Relaxed structures from a DFT study of N on O's site in SiO2 (P3221)

They can include metastable forms and reference structures, such as a clean host or a free molecule. Learned potentials proposed many of the starting structures, and made any amorphous part.

A periodic cell (NO95Si48, charge +1, net moment 2 μB), relaxed in r2SCAN:
144
Lattice="-12.2978 4.2601 0 -2.4596 -12.7802 0 7.3787 4.2601 10.8319" pbc="T T T"
Si -13.448 -6.255 0.001
Si -10.985 -1.983 0.01
Si -6.061 -1.999 0.003
Si -1.159 -1.983 0.001
O -4.611 -10.273 0.619
O -2.149 -6.053 0.602
O -11.984 -6.032 0.638
O -7.068 -6.014 0.636
O -4.589 -1.773 0.627
O -9.523 -1.743 0.646
O -7.064 2.506 0.637
O -11.986 2.553 0.612
O -4.609 1.757 1.148
O -2.153 -11.022 1.163
O -9.521 -6.789 1.151
O -4.609 -6.759 1.168
O -11.973 -2.478 1.202
O -7.055 -2.482 1.186
O -2.119 -2.502 1.201
O -9.527 1.78 1.168
Si -3.618 -10.777 1.791
Si -10.981 -6.554 1.789
Si -1.167 -6.554 1.77
Si -6.073 -6.52 1.805
Si -3.602 -2.262 1.808
Si -8.521 -2.25 1.808
Si -6.065 1.994 1.801
Si -10.984 2.065 1.771
O -11.514 -7.929 2.438
O -6.597 -7.904 2.442
O -4.113 -3.651 2.447
O -9.055 -3.637 2.439
O 0.735 -3.593 2.392
O -6.598 0.609 2.438
O -1.69 0.622 2.431
O -1.663 -7.908 2.468
O -1.159 -5.381 2.926
O -3.554 -9.661 2.96
O -10.902 -5.439 2.962
O -6.005 -5.4 2.969
O -8.481 -1.144 2.99
O -3.548 -1.145 2.976
O 1.359 -1.137 2.982
O -5.994 3.1 2.975
Si -0.297 -4.155 3.461
Si -7.525 -8.525 3.61
Si -2.624 -8.526 3.619
Si -9.95 -4.314 3.589
Si -5.065 -4.258 3.606
Si -7.526 0.004 3.613
Si -2.625 0.02 3.601
Si -9.989 4.268 3.62
O -8.475 -7.388 4.248
O -3.555 -7.369 4.244
O -5.993 -3.1 4.237
O -3.562 1.158 4.246
O -10.915 -3.187 4.283
O -1.138 -3.097 4.286
O -8.476 1.143 4.251
O 1.373 1.156 4.25
N 0.742 -4.987 4.658
O -1.694 -9.132 4.792
O -9.025 -4.887 4.774
O -4.135 -4.869 4.78
O -6.603 -0.611 4.788
O -1.676 -0.582 4.771
O -9.062 3.646 4.787
O -4.128 3.658 4.784
Si -8.521 -6.282 5.423
Si -3.62 -6.258 5.414
Si -6.051 -1.992 5.41
Si -1.167 -1.941 5.449
Si -8.528 2.264 5.419
Si -3.612 2.271 5.42
Si 1.299 2.263 5.425
Si 1.373 -6.427 5.507
O -2.142 -6.019 6.036
O 0.32 -1.761 6.032
O -4.593 -1.743 6.049
O -7.061 -6.044 6.057
O -9.499 -1.79 6.093
O -7.072 2.5 6.063
O -2.145 2.496 6.053
O 2.765 2.514 6.052
O -4.596 -6.758 6.599
O 0.286 -6.756 6.616
O -7.034 -2.521 6.586
O -2.143 -2.459 6.617
O 2.759 -2.519 6.573
O -4.608 1.769 6.59
O 0.308 1.751 6.595
O -7.075 6.02 6.586
Si -6.063 -6.528 7.233
Si -1.201 -6.522 7.246
Si 1.307 -2.261 7.219
Si -3.62 -2.242 7.239
Si -6.067 2.004 7.23
Si -1.158 1.989 7.228
Si 3.759 1.997 7.219
Si -8.469 -2.294 7.264
O 0.758 -3.663 7.812
O -1.702 -7.913 7.862
O -9.037 -3.673 7.866
O -4.135 -3.639 7.855
O -6.589 0.617 7.868
O -1.69 0.604 7.863
O 3.224 0.615 7.853
O -4.122 4.872 7.881
O -6.009 -5.399 8.387
O -1.112 -5.399 8.394
O 3.867 -5.429 8.41
O 1.365 -1.158 8.392
O -3.573 -1.135 8.413
O -6.009 3.121 8.397
O -1.098 3.099 8.404
O 3.819 3.12 8.381
Si 2.294 -8.521 9.03
Si -5.072 -4.251 9.022
Si -0.16 -4.25 9.016
Si -7.515 0.003 9.039
Si -2.623 0.008 9.041
Si 2.299 -0.001 9.026
Si -0.165 4.246 9.041
Si -5.073 4.267 9.038
O 1.367 -7.348 9.63
O -1.079 -3.086 9.637
O -6.011 -3.101 9.654
O 3.809 -3.128 9.652
O 1.361 1.137 9.675
O -3.554 1.161 9.679
O -6.011 5.42 9.67
O -1.093 5.402 9.675
O -4.134 -4.865 10.189
O 0.78 -4.86 10.177
O -6.583 -0.594 10.217
O -1.689 -0.603 10.211
O 3.243 -0.617 10.184
O 0.791 3.645 10.195
O -4.153 3.66 10.223
O 5.661 3.655 10.218
Si 1.305 -6.247 10.816
Si -1.149 -1.992 10.826
Si 3.75 -2.009 10.815
Si -1.143 6.533 10.826

A periodic cell (NO95Si48, net moment 1 μB), relaxed in r2SCAN:
144
Lattice="-12.2978 4.2601 0 -2.4596 -12.7802 0 7.3787 4.2601 10.8319" pbc="T T T"
Si -13.45 -6.255 0.005
Si -8.534 -6.254 0.004
Si -10.996 -1.989 0.012
Si -1.159 -2 0.008
Si -8.53 2.259 0.001
O -4.614 -10.281 0.635
O -11.99 -6.016 0.644
O -7.071 -6.018 0.64
O -2.156 -6.039 0.605
O -9.531 -1.754 0.644
O -4.603 -1.769 0.632
O -11.992 2.518 0.63
O -7.075 2.492 0.651
O -2.153 -11.018 1.17
O -9.529 -6.762 1.171
O -4.613 -6.764 1.166
O -11.994 -2.477 1.186
O -7.068 -2.492 1.166
O -2.145 -2.516 1.181
O -9.537 1.751 1.16
O -4.612 1.75 1.156
Si -3.616 -10.779 1.805
Si -10.99 -6.524 1.808
Si -6.073 -6.524 1.806
Si -1.171 -6.508 1.798
Si -8.529 -2.262 1.806
Si -3.61 -2.267 1.808
Si -10.996 2.005 1.794
Si -6.067 1.987 1.81
O -11.517 -7.91 2.441
O -6.599 -7.909 2.443
O -1.681 -7.892 2.449
O -9.05 -3.651 2.439
O -4.14 -3.649 2.445
O 0.744 -3.638 2.415
O -1.681 0.619 2.448
O -6.585 0.601 2.454
O -1.153 -5.366 2.942
O -3.553 -9.658 2.967
O -10.921 -5.411 2.978
O -6.008 -5.411 2.976
O 1.371 -1.15 2.97
O -8.468 -1.15 2.979
O -3.551 -1.143 2.969
O -5.998 3.103 2.977
Si -7.529 -8.523 3.612
Si -2.615 -8.516 3.611
Si -9.979 -4.265 3.609
Si -5.072 -4.263 3.613
Si -0.211 -4.221 3.585
Si -7.525 -0.008 3.62
Si -2.622 0.008 3.611
Si -9.991 4.257 3.61
O -8.471 -7.38 4.249
O -10.914 -3.118 4.25
O -1.167 -3.087 4.226
O 1.37 1.143 4.247
O -3.564 1.156 4.241
O -3.553 -7.375 4.256
O -6.007 -3.115 4.25
O -8.462 1.143 4.25
O -1.68 -9.137 4.775
O -9.043 -4.877 4.775
O -4.139 -4.873 4.782
N 0.827 -4.759 4.828
O -6.603 -0.625 4.796
O -1.696 -0.592 4.792
O -9.054 3.644 4.774
O -4.135 3.654 4.785
Si -8.527 -6.263 5.416
Si -3.611 -6.256 5.42
Si 1.346 -6.267 5.426
Si -6.055 -2.005 5.424
Si -1.168 -1.984 5.414
Si -8.531 2.26 5.417
Si -3.616 2.264 5.417
Si 1.305 2.26 5.414
O -2.145 -6.013 6.05
O -9.474 -1.842 6.049
O -4.587 -1.758 6.043
O 0.305 -1.762 6.027
O 2.767 2.501 6.05
O -7.064 -6.028 6.053
O -7.069 2.5 6.054
O -2.151 2.495 6.051
O -4.602 -6.757 6.594
O 0.316 -6.729 6.586
O -7.018 -2.525 6.615
O -2.138 -2.489 6.604
O 2.77 -2.495 6.587
O -4.611 1.761 6.587
O 0.308 1.756 6.582
O -7.07 6.021 6.583
Si -6.067 -6.522 7.225
Si -1.151 -6.511 7.223
Si -8.488 -2.303 7.238
Si -3.606 -2.255 7.229
Si 1.298 -2.264 7.201
Si -6.073 1.999 7.224
Si -1.153 1.998 7.221
Si 3.765 1.999 7.218
O -1.666 -7.902 7.855
O -9.014 -3.681 7.887
O -4.133 -3.64 7.865
O 0.774 -3.639 7.859
O -6.598 0.616 7.863
O -1.683 0.622 7.871
O 3.239 0.616 7.856
O -4.133 4.876 7.866
O -6.006 -5.402 8.389
O -1.097 -5.399 8.393
O 3.846 -5.429 8.388
O -3.556 -1.137 8.395
O 1.352 -1.137 8.362
O -6.008 3.118 8.389
O -1.082 3.121 8.381
O 3.826 3.119 8.383
Si 2.307 -8.525 9.034
Si -5.069 -4.257 9.03
Si -0.157 -4.252 9.028
Si -7.532 -0.008 9.026
Si -2.619 0.008 9.037
Si 2.295 -0.004 9.013
Si -5.073 4.264 9.029
Si -0.142 4.263 9.022
O 1.374 -7.36 9.645
O -6.005 -3.113 9.671
O -1.095 -3.107 9.667
O 3.808 -3.135 9.656
O 1.366 1.143 9.662
O -3.557 1.15 9.68
O -6.011 5.412 9.665
O -1.079 5.408 9.661
O -4.134 -4.875 10.196
O 0.776 -4.868 10.195
O -6.595 -0.61 10.198
O -1.683 -0.608 10.202
O 3.226 -0.63 10.177
O 0.793 3.647 10.187
O 5.669 3.643 10.224
O -4.139 3.654 10.199
Si 1.305 -6.256 10.824
Si 3.754 -2.012 10.817
Si 1.312 2.261 10.828

A periodic cell (NO95Si48, charge -1), relaxed in r2SCAN:
144
Lattice="-12.2978 4.2601 0 -2.4596 -12.7802 0 7.3787 4.2601 10.8319" pbc="T T T"
Si -8.537 -6.26 0.012
Si -3.62 -6.254 0.003
Si -10.998 -2.003 0.001
Si -6.083 -2.011 0.008
Si -1.148 -1.996 0.003
O -4.614 -10.275 0.631
O -11.99 -6.002 0.623
O -7.074 -6.03 0.65
O -2.16 -5.995 0.648
O -9.541 -1.755 0.646
O -7.073 2.484 0.636
O -4.625 -1.76 0.651
O -11.995 2.508 0.659
O -4.604 1.743 1.136
O -9.54 1.75 1.142
O -2.154 -10.997 1.151
O -9.534 -6.721 1.198
O -4.608 -6.747 1.188
O -11.999 -2.492 1.171
O -7.086 -2.505 1.178
O -2.159 -2.504 1.157
Si -3.614 -10.774 1.796
Si -11.011 -6.51 1.805
Si -6.073 -6.522 1.817
Si -1.162 -6.505 1.81
Si -8.543 -2.251 1.82
Si -3.614 -2.261 1.806
Si -10.983 1.999 1.817
Si -6.06 1.974 1.791
O -11.537 -7.898 2.417
O -1.681 -7.893 2.447
O -4.133 -3.646 2.448
O -11.515 0.609 2.439
O -6.556 0.573 2.412
O -1.674 0.624 2.445
O -6.586 -7.905 2.466
O -9.08 -3.631 2.464
O -5.98 3.097 2.947
O -3.552 -9.656 2.962
O -10.965 -5.394 2.975
O -6.015 -5.398 2.979
O -1.095 -5.392 2.979
O 1.399 -1.156 2.985
O -8.467 -1.13 2.974
O -3.534 -1.145 2.971
Si -7.529 -8.54 3.618
Si -2.608 -8.523 3.611
Si -10.016 -4.262 3.623
Si -5.071 -4.256 3.614
Si -0.147 -4.25 3.619
Si -7.525 0.032 3.599
Si -2.598 -0.001 3.619
Si -9.945 4.241 3.632
O -8.417 1.221 4.167
O -8.471 -7.396 4.253
O -3.54 -7.378 4.261
O -10.955 -3.128 4.275
O -6 -3.107 4.252
O -1.074 -3.1 4.256
O -3.545 1.138 4.259
O 1.393 1.128 4.256
O -1.674 -9.152 4.767
O -9.078 -4.9 4.774
O -4.134 -4.876 4.776
O 0.782 -4.885 4.773
O -6.597 -0.604 4.767
O -1.663 -0.61 4.781
O -4.129 3.634 4.784
O -8.964 3.67 4.755
Si -8.55 -6.281 5.419
Si -3.61 -6.257 5.422
Si 1.302 -6.256 5.43
Si -6.071 -1.979 5.411
Si -1.113 -1.986 5.439
Si 1.319 2.246 5.414
Si -3.599 2.254 5.43
Si -8.51 2.247 5.464
O -6.938 2.497 5.921
O -9.525 -1.792 6.045
O -2.12 2.5 6.031
O -7.088 -6.027 6.055
O -2.155 -6.019 6.072
O -4.61 -1.743 6.051
O 0.321 -1.738 6.081
O 2.773 2.513 6.058
O -4.62 -6.756 6.579
O 0.305 -6.742 6.608
O -7.061 -2.495 6.578
O -2.155 -2.5 6.571
O -4.552 1.763 6.636
O 0.322 1.758 6.59
O -7.08 5.999 6.593
N 2.899 -2.557 6.699
Si -6.081 -6.521 7.218
Si -1.159 -6.522 7.244
Si -8.523 -2.26 7.218
Si -3.608 -2.258 7.211
Si 1.393 -2.289 7.217
Si -6.066 2.01 7.175
Si -1.143 1.99 7.214
Si 3.753 1.982 7.231
O -4.145 -3.644 7.843
O 0.681 -3.635 7.845
O -6.58 0.633 7.847
O -1.677 -7.925 7.853
O -9.03 -3.655 7.857
O -1.688 0.615 7.852
O 3.197 0.622 7.873
O -4.132 4.874 7.86
O -6.013 -5.403 8.382
O -1.124 -5.435 8.434
O 3.839 -5.415 8.389
O -3.544 -1.155 8.391
O 1.282 -1.161 8.434
O -6.028 3.131 8.354
O -1.092 3.104 8.386
O 3.843 3.112 8.388
Si 2.322 -8.521 9.017
Si -5.068 -4.259 9.018
Si -0.183 -4.254 9.028
Si -7.535 0.022 8.993
Si -2.607 -0.007 9.026
Si 2.26 -0.039 9.019
Si -0.152 4.247 9.024
Si -5.083 4.252 9.012
O 1.389 -7.364 9.641
O -6.003 -3.121 9.666
O -1.141 -3.149 9.716
O 3.835 -3.138 9.71
O -3.545 1.13 9.68
O 1.355 1.133 9.683
O -5.996 5.412 9.665
O -1.088 5.399 9.653
O -4.127 -4.881 10.175
O 0.775 -4.867 10.187
O -6.581 -0.608 10.151
O -1.667 -0.616 10.189
O 3.226 -0.621 10.188
O -4.15 3.63 10.177
O 0.775 3.636 10.197
O 5.706 3.649 10.196
Si 1.309 -6.249 10.81
Si -6.072 -1.981 10.812
Si -1.151 6.515 10.821
